Relaxed surfaces of Bi6SeO12 (R-3)

Miller indices refer to the conventional cell with roughly a = 10.4 Å, c = 9.4 Å. A slab's termination, or an adsorbate's site, needn't be the most stable one. Unless it was free, the lattice is the bulk crystal's, which may come from another functional.

A (10-11) slab (24 Bi, 48 O and 4 Se atoms), relaxed in r2SCAN with the first 26 atoms held:
76
Lattice="6.7464 0 0 2.5774 13.2444 0 0 0 27.3299" pbc="T T F"
Bi 0.844 3.664 11.869
Bi 2.133 10.286 11.869
O 4.71 3.194 12.008
O 5.998 9.817 12.008
O 1.224 5.693 12.538
O 2.512 12.315 12.538
Bi 1.84 0.095 12.789
Bi 3.129 6.717 12.789
O 2.414 2.918 13.278
O 3.703 9.54 13.278
O 4.338 1.307 13.665
O 5.627 7.929 13.665
Se 4.169 3.127 13.755
O 4 4.948 13.846
Se 5.458 9.75 13.755
O 5.289 11.57 13.846
O 5.924 3.337 14.233
O 7.213 9.959 14.233
Bi 6.498 6.16 14.722
Bi 7.787 12.782 14.722
O 0.368 0.562 14.973
O 1.657 7.184 14.973
O 3.628 3.06 15.503
O 4.917 9.682 15.503
Bi 0.748 2.591 15.642
Bi 2.036 9.213 15.642
O 7.039 6.572 7.275
Se 5.43 1.939 7.537
Se 6.878 8.233 7.564
O 5.174 3.588 7.657
O 0.356 1.809 7.776
O 1.777 8.661 7.883
O 6.708 10.84 7.989
Bi 1.054 4.723 8.302
Bi 8.807 11.145 8.314
O 2.906 5.7 8.649
O 4.121 12.364 8.727
O 4.797 1.382 9.061
O 6.189 8.239 9.145
Bi 2.02 1.075 9.239
Bi 3.371 7.733 9.271
Bi 5.548 11.03 9.775
O 3.192 10.042 9.917
Bi 4.245 4.312 9.978
O 6.712 5.282 10.016
O 2.166 3.613 10.163
O 7.978 11.853 10.171
O 0.687 1.259 10.917
O 1.996 7.76 10.9
O 5.588 13.067 10.943
O 4.281 6.275 10.987
Bi 5.323 0.563 11.165
Bi 6.64 7.201 11.177
O 5.175 6.755 16.322
Bi 3.163 5.647 16.404
Bi 4.422 12.298 16.456
O 6.573 13.07 16.473
O 7.537 5.179 16.733
O 8.839 11.568 16.79
O 7.332 8.995 17.26
O 1.733 0.988 17.443
O 2.902 7.644 17.514
Bi 5.178 8.612 17.452
O 6.39 2.814 17.57
Bi 3.802 1.957 17.797
O 4.219 4.759 18.112
O 5.405 11.211 18.135
Bi 6.208 5.016 18.295
Bi 7.38 11.775 18.253
O 6.356 7.03 18.895
O 4.849 0.356 19.096
Bi 8.25 8.22 19.078
O 2.51 2.83 19.232
Bi 0.647 2.027 19.373
O 8.106 10.353 19.526
O 6.756 4.052 19.958

A (10-11) slab (24 Bi, 48 O and 4 Se atoms), relaxed in r2SCAN with the first 30 atoms held:
76
Lattice="6.7464 0 0 2.5774 13.2444 0 0 0 27.3299" pbc="T T F"
O 0.667 1.179 11.281
O 1.956 7.801 11.281
Bi 5.349 0.525 11.425
O 4.165 6.129 11.362
Bi 6.638 7.147 11.425
O 5.454 12.751 11.362
Bi 0.844 3.664 12.256
Bi 2.133 10.286 12.256
O 4.71 3.194 12.395
O 5.998 9.817 12.395
O 1.224 5.693 12.925
O 2.512 12.315 12.925
Bi 1.84 0.095 13.176
Bi 3.129 6.717 13.176
O 2.414 2.918 13.665
O 3.703 9.54 13.665
O 4.338 1.307 14.052
Se 4.169 3.127 14.143
O 5.627 7.929 14.052
Se 5.458 9.75 14.143
O 4 4.948 14.233
O 5.289 11.57 14.233
O 5.924 3.337 14.621
O 7.213 9.959 14.621
Bi 6.498 6.16 15.11
Bi 7.787 12.782 15.11
O 0.368 0.562 15.36
O 1.657 7.184 15.36
O 3.628 3.06 15.891
O 4.917 9.682 15.891
O 5.909 8.6 6.721
O 4.881 2.534 6.995
O 8.057 13.124 7.478
Se 5.596 1.45 7.93
O 6.963 6.654 7.865
Se 6.853 8.44 8.011
O 1.85 8.54 8.145
O 0.438 1.851 8.233
O 6.873 10.241 8.39
Bi 0.983 4.851 8.546
Bi 2.211 11.131 8.567
O 2.874 5.619 9
O 4.186 12.255 9.008
O 4.85 1.564 9.462
Bi 3.326 7.65 9.591
O 6.042 8.254 9.571
Bi 2.064 0.937 9.652
Bi 5.489 10.822 10.258
Bi 4.182 4.213 10.404
O 6.784 5.213 10.419
O 3.334 10.05 10.415
O 8.03 11.896 10.352
O 2.22 3.478 10.612
Bi 2.041 9.224 15.918
Bi 0.726 2.569 16.06
Bi 4.339 12.298 16.849
Bi 3.111 5.581 16.887
O 5.434 6.774 16.871
O 4.256 0.07 16.99
O 8.988 11.556 17.011
O 1.004 4.919 17.074
O 5.988 2.886 17.572
O 7.435 9.272 17.692
O 1.373 0.975 17.938
Bi 5.309 8.589 17.909
Bi 4.017 2.269 17.964
O 2.893 7.429 18.151
O 4.031 4.473 18.511
O 5.366 11.457 18.574
Bi 7.441 12.019 18.622
Bi 6.345 4.771 18.774
O 5.276 0.842 19.44
Bi 8.345 8.407 19.429
O 6.592 7.4 19.457
Bi 0.569 1.233 19.879
O 7.306 3.251 20

A (01-12) slab (18 Bi, 36 O and 3 Se atoms), relaxed in r2SCAN with the first 21 atoms held:
57
Lattice="6.7464 0 0 0 10.4123 0 0 0 27.2007" pbc="T T F"
Bi 0.748 0.744 11.323
Bi 6.302 4.462 11.786
O 0.368 9.148 12.05
O 3.421 4.179 12.185
O 2.711 6.693 12.546
Bi 5.209 8.188 12.486
O 6.125 1.906 12.555
Bi 4.06 1.48 13.072
O 1.126 4.746 13.354
O 4.173 9.771 13.549
Se 2.88 5.206 13.6
O 1.588 0.641 13.652
O 4.635 5.666 13.847
Bi 1.7 8.932 14.129
O 6.382 8.506 14.646
Bi 0.551 2.225 14.714
O 3.049 3.719 14.654
O 2.34 6.234 15.016
O 5.393 1.265 15.15
Bi 6.205 5.951 15.415
Bi 5.013 9.668 15.878
O 0.353 4.84 7.403
Bi 1.759 6.355 7.359
O 4.993 9.502 8.274
Bi 6.348 3.169 8.423
O 0.648 7.68 8.448
O 4.215 1.616 8.798
Bi 5.391 6.789 9.022
O 2.655 5.907 9.176
Se 4.169 0.016 9.335
O 5.099 4.383 9.523
O 2.595 9.947 9.454
Bi 2.968 3.506 10.149
O 0.698 3.336 10.243
Bi 1.982 7.55 10.539
O 4.281 7.782 10.482
O 4.934 0.045 10.818
O 6.692 6.331 10.755
O 2.749 1.71 11.3
O 3.012 8.703 15.901
O 5.815 4.081 16.446
O 0.827 10.368 16.383
O 1.48 2.631 16.718
Bi 3.779 2.862 16.661
O 5.063 7.076 16.957
Bi 2.793 6.906 17.051
O 3.166 0.465 17.747
O 0.662 6.03 17.678
Se 1.591 10.396 17.866
O 3.105 4.506 18.025
Bi 0.37 3.624 18.178
O 1.546 8.796 18.402
O 5.113 2.733 18.753
Bi 6.159 7.244 18.778
O 0.767 0.91 18.927
Bi 4.002 4.057 19.842
O 5.408 5.572 19.798

A (01-12) slab (30 Bi, 60 O and 5 Se atoms), relaxed in r2SCAN with the first 21 atoms held:
95
Lattice="6.7464 0 0 0 10.4123 0 0 0 35.3859" pbc="T T F"
Bi 6.205 5.951 15.415
Bi 5.013 9.668 15.878
O 5.826 3.942 16.143
O 2.132 9.385 16.277
O 1.422 1.487 16.639
Bi 3.921 2.981 16.579
O 4.836 7.112 16.647
Bi 2.772 6.687 17.164
O 6.583 9.952 17.447
O 2.884 4.565 17.641
Se 1.592 0 17.693
O 0.299 5.848 17.745
O 3.346 0.46 17.939
Bi 0.412 3.726 18.222
O 5.094 3.3 18.739
O 1.761 8.925 18.747
Bi 6.009 7.431 18.807
O 1.051 1.027 19.108
O 4.104 6.471 19.243
Bi 4.917 0.744 19.508
Bi 3.724 4.462 19.971
Bi 1.414 6.622 7.266
O 0.016 5.106 7.58
Bi 5.81 3.376 8.326
O 4.611 10.367 8.255
O 0.439 7.966 8.514
O 3.374 2.206 8.914
O 2.613 6.216 8.856
Bi 5.174 6.955 9.054
Se 3.697 0.603 9.414
O 4.731 4.553 9.695
O 2.262 10.251 9.666
O 0.201 3.035 10.017
Bi 2.532 3.86 10.348
Bi 1.668 7.688 10.513
O 4.337 8.21 10.489
O 6.591 6.38 10.624
O 4.579 0.796 10.819
Bi 0.47 0.88 11.361
O 2.235 2.078 11.53
Bi 5.961 4.436 11.74
O 0.386 8.933 11.995
O 3.736 4.13 12.167
O 2.834 6.583 12.456
Bi 5.099 8.034 12.494
O 6.009 2.242 12.646
Bi 3.852 1.543 13.038
O 1.316 4.632 13.089
O 4.086 9.725 13.368
O 1.316 0.579 13.568
Se 2.899 5.197 13.587
O 4.685 5.619 13.88
Bi 1.638 8.918 14.09
O 3.111 3.663 14.603
Bi 0.476 2.247 14.722
O 6.394 8.491 14.737
O 2.328 6.154 14.981
O 5.376 1.267 15.192
O 4.554 9.146 20.194
O 0.855 4.258 20.405
O 3.535 1.921 20.649
Bi 2.707 8.166 20.664
O 0.072 6.749 20.782
Bi 1.545 1.495 21.296
O 5.245 4.794 21.506
Se 0.284 5.216 21.798
O 1.867 9.833 21.818
O 5.844 0.687 22.018
O 1.867 5.78 22.297
Bi 6.078 8.869 22.348
O 3.921 8.171 22.74
Bi 4.83 2.378 22.892
O 0.349 3.829 22.93
O 6.194 6.282 23.219
O 2.797 1.479 23.39
Bi 3.968 5.976 23.646
O 0.948 8.334 23.856
Bi 2.713 9.532 24.025
O 5.35 9.617 24.566
O 3.339 4.032 24.762
O 5.593 2.202 24.897
Bi 1.515 2.724 24.873
Bi 0.651 6.553 25.037
O 2.982 7.377 25.369
O 0.921 0.162 25.72
O 5.198 5.859 25.691
Se 6.233 9.809 25.972
Bi 4.756 3.458 26.332
O 0.57 4.196 26.53
O 6.556 8.207 26.472
O 2.744 2.447 26.872
O 5.319 0.046 27.131
Bi 4.12 7.036 27.06
O 3.167 5.306 27.806
Bi 1.769 3.791 28.12

A (10-11) slab (24 Bi, 48 O and 4 Se atoms), relaxed in r2SCAN with the first 26 atoms held:
76
Lattice="6.7464 0 0 2.5774 13.2444 0 0 0 27.3299" pbc="T T F"
Bi 2.133 2.1 11.778
Bi 3.421 8.722 11.778
O 5.998 1.631 11.917
O 7.287 8.253 11.917
O 2.512 4.129 12.448
O 3.801 10.751 12.448
Bi 4.418 5.154 12.698
Bi 5.706 11.776 12.698
O 3.703 1.354 13.187
O 4.992 7.977 13.187
O 6.916 6.365 13.574
O 8.204 12.987 13.574
Se 5.458 1.564 13.665
Se 6.746 8.186 13.665
O 5.289 3.384 13.755
O 6.577 10.006 13.755
O 0.466 1.773 14.143
O 1.755 8.395 14.143
Bi 1.04 4.596 14.632
Bi 2.329 11.218 14.632
O 2.945 5.62 14.882
O 4.234 12.243 14.882
O 4.917 1.497 15.413
O 6.206 8.119 15.413
Bi 2.036 1.027 15.552
Bi 3.325 7.649 15.552
Se 6.804 0.475 7.499
O 5.779 1.789 7.557
O 3.573 7.199 7.745
O 8.015 9.22 7.793
Bi 3.313 9.405 8.058
O 1.512 1.067 8.233
Bi 2.607 3.261 8.343
O 4.537 4.392 8.638
O 5.473 10.868 8.571
O 8.784 12.722 8.775
Bi 4.677 6.409 9.216
Bi 5.996 12.747 9.209
O 6.691 6.701 9.276
Bi 6.881 9.422 9.562
O 1.223 3.921 9.726
Bi 5.75 2.865 9.914
O 4.601 8.487 9.911
O 3.514 2.286 10.008
O 2.547 10.152 10.081
O 3.37 6.197 10.792
O 6.934 11.549 10.851
O 4.637 12.942 10.871
Bi 2.489 12.136 10.987
O 5.764 4.697 11.079
Bi 7.733 5.852 11.061
Bi 4.471 3.898 16.269
O 6.44 5.053 16.251
Bi 5.546 10.858 16.343
O 2.088 3.552 16.538
O 3.398 10.052 16.459
O 7.847 11.444 16.479
O 5.488 12.842 17.249
O 1.944 7.464 17.321
O 0.857 1.263 17.419
Bi 6.454 6.885 17.416
O 4.235 5.829 17.603
Bi 5.323 0.328 17.768
O 5.513 3.049 18.054
Bi 0.781 3.34 18.114
Bi 2.039 10.247 18.121
O 5.998 10.272 18.555
O 7.667 5.357 18.691
O 2.562 12.126 18.758
Bi 2.851 6.488 18.987
O 3.946 8.683 19.097
Bi 2.144 0.345 19.271
O 4.189 0.529 19.537
O 1.885 2.551 19.585
O 6.425 7.961 19.773
Se 5.4 9.274 19.83

A (10-11) slab (36 Bi, 72 O and 6 Se atoms), relaxed in r2SCAN with the first 20 atoms held:
114
Lattice="6.7464 0 0 2.5774 13.2444 0 0 0 33.7648" pbc="T T F"
O 4.917 1.497 15.413
O 6.206 8.119 15.413
Bi 2.036 1.027 15.552
Bi 3.325 7.649 15.552
Bi 4.278 4.166 16.383
O 6.75 5.184 16.445
Bi 5.566 10.788 16.383
O 8.039 11.807 16.445
O 2.213 3.512 16.527
O 3.502 10.134 16.527
O 0.667 1.179 17.238
O 1.956 7.801 17.238
O 4.165 6.129 17.319
O 5.454 12.751 17.319
Bi 5.349 0.525 17.382
Bi 6.638 7.147 17.382
Bi 0.844 3.664 18.213
Bi 2.133 10.286 18.213
O 4.71 3.194 18.352
O 5.998 9.817 18.352
Se 0.123 0.548 7.476
O 5.824 1.837 7.658
O 7.865 9.352 7.825
O 3.338 7.256 7.937
Bi 3.17 9.481 8.093
O 1.571 1.12 8.262
Bi 2.535 3.358 8.363
O 8.91 12.65 8.634
O 4.469 4.52 8.697
O 5.362 11.027 8.69
Bi 6.036 12.894 9.215
Bi 4.58 6.517 9.337
O 6.587 6.833 9.359
Bi 6.768 9.55 9.614
O 1.133 4.012 9.709
Bi 5.698 3.023 9.944
O 4.538 8.603 9.949
O 3.461 2.402 10.026
O 2.456 10.189 10.099
O 7.025 11.714 10.867
Bi 2.559 12.216 10.949
O 4.754 13.105 10.925
O 3.356 6.346 10.989
Bi 7.636 5.973 11.146
O 5.674 4.825 11.165
Bi 2.111 2.19 11.802
Bi 3.347 8.846 11.793
O 5.862 1.676 11.918
O 7.35 8.239 11.957
O 3.824 10.906 12.359
O 2.494 4.175 12.518
Bi 5.822 11.998 12.698
Bi 4.331 5.267 12.84
O 3.567 1.307 13.178
O 5.041 8.022 13.155
O 6.94 6.337 13.542
O 8.155 12.981 13.544
Se 5.456 1.593 13.642
Se 6.763 8.248 13.654
O 6.632 10.034 13.723
O 5.215 3.362 13.786
O 0.463 1.744 14.086
O 1.775 8.416 14.199
Bi 1.018 4.569 14.632
Bi 2.337 11.215 14.637
O 2.886 5.629 14.926
O 4.233 12.255 14.894
O 1.283 5.684 18.838
O 2.513 12.303 18.871
Bi 1.832 0.098 19.128
Bi 3.151 6.744 19.133
O 2.394 2.897 19.566
O 3.706 9.57 19.678
O 4.283 1.279 20.042
O 5.701 7.951 19.979
Se 4.152 3.065 20.111
Se 5.46 9.72 20.123
O 3.976 4.976 20.222
O 5.338 11.577 20.221
O 5.874 3.291 20.61
O 7.348 10.006 20.587
Bi 6.585 6.047 20.925
Bi 7.671 12.56 21.067
O 1.675 7.138 21.247
O 0.345 0.407 21.406
O 3.566 3.074 21.807
O 5.054 9.638 21.847
Bi 0.822 2.467 21.972
Bi 2.058 9.123 21.963
Bi 3.279 5.34 22.619
O 5.241 6.488 22.6
O 7.559 4.967 22.776
O 8.739 11.452 22.84
Bi 4.188 12.342 22.816
O 6.467 12.844 22.898
O 1.713 1.124 23.666
O 7.455 8.911 23.738
O 6.377 2.71 23.816
Bi 5.218 8.291 23.82
O 3.036 7.302 24.055
Bi 4.148 1.763 24.15
O 4.329 4.48 24.406
Bi 6.335 4.796 24.428
Bi 7.457 11.664 24.55
O 5.553 0.287 25.075
O 6.446 6.793 25.068
O 4.583 11.907 25.131
Bi 1.634 7.955 25.402
O 2.598 10.193 25.503
Bi 0.999 1.832 25.672
O 0.831 4.057 25.827
O 3.05 1.961 25.94
O 5.092 9.476 26.107
Se 4.046 10.765 26.288

A (11-20) slab (18 Bi, 36 O and 3 Se atoms), relaxed in r2SCAN+rVV10:
57
Lattice="6.6986 0 0 -2.5135 8.1602 0 0 0 29.2551" pbc="T T F"
Bi 2.976 5.258 7.437
O 1.867 3.019 7.661
Bi -0.165 3.449 8.073
O 1.095 5.588 8.242
O 3.792 7.098 8.186
O 6.015 1.412 8.664
Bi 3.113 1.645 8.724
O 4.075 4.167 8.832
O 1.592 0.165 9.217
Se 4.015 8.127 9.609
O -0.132 3.951 10.11
O 2.226 7.924 10.105
Bi 0.668 6.325 10.242
O 2.84 2.437 10.648
O 4.517 6.711 10.681
Bi 4.159 4.532 10.977
O 0.007 0.996 11.131
O 2.084 5.041 11.335
Bi 0.962 2.956 11.77
Bi 4.36 1.054 12.374
O 0.707 7.148 12.731
O 5.304 3.001 13.179
Bi -1.401 7.651 13.153
O 2.406 1.607 13.353
O 4.911 5.469 13.562
Bi 2.097 5.881 13.871
O 5.442 0.015 13.957
O 0.511 4.323 14.179
Se -1.257 4.08 14.628
O 3.674 3.837 15.076
O -1.257 8.145 15.298
Bi 2.088 2.279 15.384
O -0.726 2.691 15.694
O 1.779 6.553 15.902
Bi 5.586 0.51 16.102
O -1.119 5.159 16.076
O 3.479 1.012 16.524
Bi -0.174 7.106 16.881
Bi 3.223 5.204 17.485
O 2.101 3.119 17.92
O 4.178 7.165 18.124
Bi 0.026 3.628 18.278
O -0.332 1.45 18.574
O 1.345 5.724 18.607
Bi 3.518 1.836 19.013
O 4.317 4.209 19.145
O 1.959 0.236 19.15
Se 0.17 0.033 19.646
O 2.593 7.995 20.038
O 0.11 3.993 20.423
Bi 1.072 6.516 20.531
O -1.83 6.748 20.591
O 3.09 2.572 21.013
O 0.393 1.062 21.07
Bi 4.35 4.711 21.182
O 2.318 5.141 21.594
Bi 1.209 2.903 21.818

A (21-31) slab (24 Bi, 48 O and 4 Se atoms), relaxed in r2SCAN+rVV10 with the first 32 atoms held:
76
Lattice="6.6986 0 0 2.9284 13.2841 0 0 0 26.7593" pbc="T T F"
O 7.407 5.297 11.219
O 4.91 3.457 11.395
O 0.498 2.153 11.47
Bi 1.88 7.391 11.745
Se 5.442 1.754 11.794
Bi 2.087 3.709 11.809
Bi 5.341 5.626 11.811
Bi 5.234 9.401 11.843
Bi 8.472 11.165 11.777
Bi 5.026 13.082 11.779
O 3.687 1.354 12.118
O 5.973 0.05 12.193
O 6.405 11.495 12.369
O 2.914 5.797 12.804
O 6.674 7.429 12.814
O 2.76 8.876 13.188
O 5.61 2.15 13.572
O 1.696 3.598 13.946
O 5.456 5.229 13.955
O 4.894 12.816 14.39
O 4.683 9.672 14.641
O 9.095 10.976 14.566
Bi 3.136 1.626 14.916
Bi 3.03 5.4 14.948
Bi 6.491 3.635 15.014
Bi 6.283 7.317 14.95
Se 2.928 9.273 14.965
Bi 6.273 11.228 14.98
Bi 9.526 13.145 14.982
O 7.872 8.873 15.289
O 3.46 7.569 15.364
O 7.661 5.729 15.54
O 0.323 0.236 7.84
O 3.188 1.782 7.795
O 6.183 11.207 7.809
O 6.984 3.62 7.87
O 3.425 6.591 7.992
O 5.817 7.973 8.095
O 3.449 9.225 8.226
Bi 4.437 0.025 8.373
Bi 7.477 9.746 8.546
Se 4.254 7.833 8.605
Bi 4.147 11.647 8.614
Bi 7.549 5.419 8.739
Bi 1.289 1.875 8.759
Bi 4.538 3.579 8.886
O 5.518 5.424 9.442
O 2.597 4.282 9.568
O 8.311 11.509 9.626
O 5.557 13.038 9.685
O 5.225 1.426 10.011
O 4.25 7.847 10.311
O 6.996 9.307 10.592
O 4.129 11.026 10.887
O 4.241 0 15.872
O 1.374 1.72 16.167
O 4.12 3.179 16.448
O 3.146 9.601 16.748
O 5.742 11.272 17.074
O 2.988 12.801 17.134
O 5.773 6.744 17.191
O 2.852 5.602 17.318
Bi 3.832 7.447 17.874
Bi 7.52 5.608 18.02
Bi 7.081 9.151 18
Bi 7.151 12.664 18.145
Bi 0.893 1.28 18.213
Se 4.116 3.194 18.154
Bi 3.933 11.001 18.387
O 4.921 1.802 18.533
O 2.553 3.054 18.664
O 4.945 4.435 18.767
O 8.085 7.407 18.889
O 8.047 10.79 18.919
O 5.182 9.244 18.964
O 5.116 13.103 18.95

A (10-10) slab (24 Bi, 48 O and 4 Se atoms), relaxed in r2SCAN+rVV10:
76
Lattice="9.1708 0 0 0 10.3237 0 0 0 27.702" pbc="T T F"
Bi 6.29 5.898 7.477
O 3.616 5.81 7.635
Bi 3.071 3.842 7.833
O 5.673 3.991 7.995
O 8.28 5.733 8.202
O 1.111 4.212 8.577
Bi 3.177 7.357 9.04
O 5.645 7.074 9.065
O 1.125 6.708 9.42
Se 0.077 5.227 9.606
Bi 6.158 2.97 9.832
O 3.664 3.288 9.759
O 8.208 3.786 9.966
Bi 2.93 0.743 10.285
O 0.608 0.618 10.538
Bi 9.121 8.86 10.607
O 8.227 6.292 10.749
O 3.669 6.415 10.856
O 2.545 9.045 10.87
O 5.018 0.488 10.981
O 1.032 4.74 11.134
O 5.676 4.478 11.236
Bi 6.076 6.744 11.173
O 7.05 9.248 11.342
Bi 3.194 4.4 11.65
Bi 0.059 2.227 11.874
O 7.091 1.488 12.005
O 2.531 1.94 11.971
Se 6.042 0.022 12.379
O 0.483 8.429 12.592
Bi 2.938 8.098 12.779
O 5.035 8.854 12.772
Bi 9.141 5.88 13.209
O 5.053 1.082 13.514
O 6.683 5.807 13.521
Bi 6.252 3.66 13.579
O 0.552 1.28 13.833
O 2.123 5.523 13.835
O 8.619 3.882 13.869
O 7.048 9.963 13.867
Bi 2.919 1.502 14.123
O 4.118 4.08 14.188
O 2.488 9.679 14.181
Bi 0.03 9.606 14.493
O 4.136 6.632 14.93
Bi 6.233 7.387 14.923
O 8.688 7.056 15.11
Se 3.128 5.14 15.323
O 6.639 3.221 15.731
O 2.079 3.674 15.697
Bi 9.112 2.935 15.828
Bi 5.977 0.762 16.052
O 2.12 6.238 16.36
O 3.495 0.684 16.466
Bi 3.095 8.741 16.529
O 8.139 0.422 16.568
O 4.153 4.674 16.721
O 6.626 6.44 16.832
O 5.502 9.071 16.846
O 0.943 9.194 16.953
Bi 0.05 6.626 17.095
O 8.563 4.544 17.164
Bi 6.241 4.419 17.417
O 0.962 1.376 17.736
O 5.507 1.874 17.943
Bi 3.013 2.192 17.87
Se 9.093 10.259 18.096
O 8.046 8.778 18.282
O 3.526 8.412 18.637
Bi 5.994 8.129 18.662
O 8.06 0.95 19.125
O 0.891 9.753 19.5
O 3.497 1.171 19.707
Bi 6.099 1.32 19.869
O 5.555 9.675 20.067
Bi 2.881 9.588 20.225

A (21-34) slab (36 Bi, 72 O and 6 Se atoms), relaxed in r2SCAN+rVV10 with the first 38 atoms held:
114
Lattice="6.6986 0 0 2.5135 22.2015 0 0 0 24.8197" pbc="T T F"
O 4.017 8.37 11.024
O 2.43 6.269 11.069
O 6.713 17.121 11.19
O 8.664 19.857 11.196
O 4.91 13.34 11.258
Bi 6.283 0.272 11.403
Bi 1.88 3.478 11.404
Bi 4.286 16.132 11.384
O 6.674 2.411 11.466
Se 4.185 6.602 11.461
Bi 6.491 9.726 11.518
O 1.696 10.793 11.456
Bi 2.087 12.932 11.52
Bi 6.597 19.273 11.539
O 2.22 15.548 11.726
O 4.171 18.284 11.732
O 5.973 22.065 11.664
O 4.353 4.834 11.898
O 5.94 6.935 11.853
O 2.76 2.07 12.922
O 3.687 22.17 12.967
O 5.456 10.821 13.088
O 7.407 13.557 13.093
O 3.654 7.04 13.155
Bi 3.03 9.832 13.281
Bi 7.539 16.173 13.3
Bi 3.136 19.379 13.301
Se 2.928 0.302 13.358
Bi 5.234 3.425 13.416
O 7.138 4.493 13.354
Bi 0.831 6.631 13.417
Bi 5.341 12.973 13.436
O 7.931 18.312 13.363
O 7.661 9.248 13.624
O 2.914 11.984 13.629
O 4.717 15.765 13.561
O 4.683 0.635 13.75
O 5.61 20.735 13.795
O 6.43 19.439 6.554
Bi 6.339 0.441 7.419
Bi 4.279 6.437 7.627
O 6.548 7.324 7.595
O 1.646 0.898 7.709
Bi 2.18 3.449 7.73
O 4.322 3.702 7.734
Bi 7.88 12.761 7.718
O 2.014 14.875 7.712
Bi 3.963 15.635 7.69
O 1.597 10.592 7.764
O 3.841 8.461 7.943
Bi 6.434 9.413 7.907
O 5.675 12.526 7.861
Se 6.529 18.727 7.98
O 2.292 5.661 8.077
O 5.624 17.351 8.102
O 8.684 20.724 8.084
O 8.018 18.125 8.49
O 5.587 1.216 9.234
O 0.559 4.003 9.212
O 3.473 12.551 9.235
O 5.135 14.623 9.161
O 5.997 19.724 9.232
Bi 2.966 0.251 9.396
Bi 0.76 6.412 9.437
Bi 2.987 9.77 9.365
O 3.202 16.635 9.394
Bi 3.148 19.581 9.431
O 1.002 8.75 9.544
Se 5.14 12.817 9.535
Bi 7.781 15.96 9.592
O 2.742 2.402 9.695
Bi 5.22 3.394 9.677
O 4.788 6.075 9.716
O 7.302 13.186 9.768
O 5.531 11.098 9.945
O 3.678 21.615 10.117
O 5.949 7.49 14.703
O 4.096 18.007 14.875
O 2.326 0.829 15.103
Bi 1.894 3.51 15.143
O 4.371 4.502 15.125
O 2.325 15.919 15.052
Bi 1.846 13.145 15.227
Se 4.487 16.288 15.285
O 8.625 20.355 15.275
Bi 6.354 0.492 15.382
Bi 4.147 6.653 15.424
Bi 6.479 9.524 15.388
O 6.425 12.47 15.426
Bi 6.64 19.335 15.455
O 6.555 2.901 15.608
O 1.526 5.687 15.586
O 3.63 9.381 15.588
O 6.154 16.554 15.584
O 4.491 14.482 15.659
O 1.609 10.98 16.33
O 4.821 1.242 16.742
O 7.642 8.381 16.736
O 4.003 11.754 16.718
Se 3.098 10.378 16.84
Bi 3.193 19.692 16.913
O 5.786 20.644 16.876
O 3.952 16.579 16.958
O 2.792 3.202 17.085
Bi 4.933 3.454 17.09
O 5.468 6.005 17.111
Bi 5.664 13.47 17.13
O 7.613 14.231 17.108
Bi 8.445 16.344 17.102
O 8.03 18.513 17.056
Bi 2.835 0.467 17.193
O 3.079 21.781 17.224
Bi 0.775 6.462 17.401
O 3.197 9.666 18.265

A (10-11) slab (24 Bi, 48 O and 4 Se atoms), relaxed in r2SCAN+rVV10 with the first 26 atoms held:
76
Lattice="6.6986 0 0 2.5135 13.1593 0 0 0 27.2636" pbc="T T F"
Bi 2.098 2.055 11.751
Bi 3.354 8.635 11.751
O 5.973 1.589 11.883
O 7.23 8.169 11.883
O 2.489 4.085 12.428
O 3.746 10.664 12.428
Bi 4.393 5.125 12.676
Bi 5.65 11.704 12.676
O 3.687 1.313 13.16
O 4.944 7.893 13.16
O 6.867 6.28 13.54
O 8.123 12.86 13.54
Se 5.442 1.52 13.632
Se 6.699 8.099 13.632
O 5.274 3.338 13.723
O 6.531 9.918 13.723
O 0.498 1.726 14.103
O 1.755 8.305 14.103
Bi 1.049 4.494 14.587
Bi 2.306 11.074 14.587
O 2.953 5.534 14.836
O 4.21 12.114 14.836
O 4.91 1.45 15.38
O 6.167 8.03 15.38
Bi 2.087 0.984 15.513
Bi 3.344 7.564 15.513
Se 6.75 0.417 7.483
O 5.694 1.706 7.532
O 3.48 7.109 7.759
O 7.902 9.189 7.76
Bi 3.252 9.326 8.041
O 1.479 1.036 8.252
Bi 2.595 3.218 8.308
O 4.525 4.33 8.59
O 5.35 10.791 8.583
O 8.676 12.562 8.747
Bi 4.646 6.339 9.194
O 6.656 6.647 9.24
Bi 5.922 12.666 9.182
Bi 6.792 9.344 9.55
O 1.221 3.879 9.697
Bi 5.717 2.809 9.88
O 4.558 8.402 9.898
O 3.492 2.248 9.982
O 2.503 10.044 10.072
O 3.342 6.122 10.77
O 6.865 11.465 10.823
O 4.591 12.866 10.868
O 5.712 4.638 11.035
Bi 7.688 5.783 11.039
Bi 2.436 12.039 10.977
Bi 4.452 3.836 16.225
O 6.429 4.981 16.228
Bi 5.519 10.739 16.287
O 3.365 9.912 16.396
O 7.789 11.313 16.441
O 2.1 3.497 16.494
O 5.453 12.734 17.191
O 1.95 7.371 17.281
O 0.884 1.217 17.365
Bi 6.424 6.81 17.384
O 4.221 5.739 17.567
Bi 5.348 0.275 17.714
O 5.484 2.972 18.023
Bi 0.796 3.28 18.07
Bi 2.033 10.112 18.082
O 5.978 10.216 18.517
O 7.615 5.288 18.673
O 2.606 11.987 18.681
Bi 2.847 6.401 18.955
O 3.963 8.583 19.011
Bi 2.19 0.293 19.223
O 4.238 0.429 19.503
O 1.961 2.509 19.505
O 6.446 7.913 19.732
Se 5.39 9.202 19.781
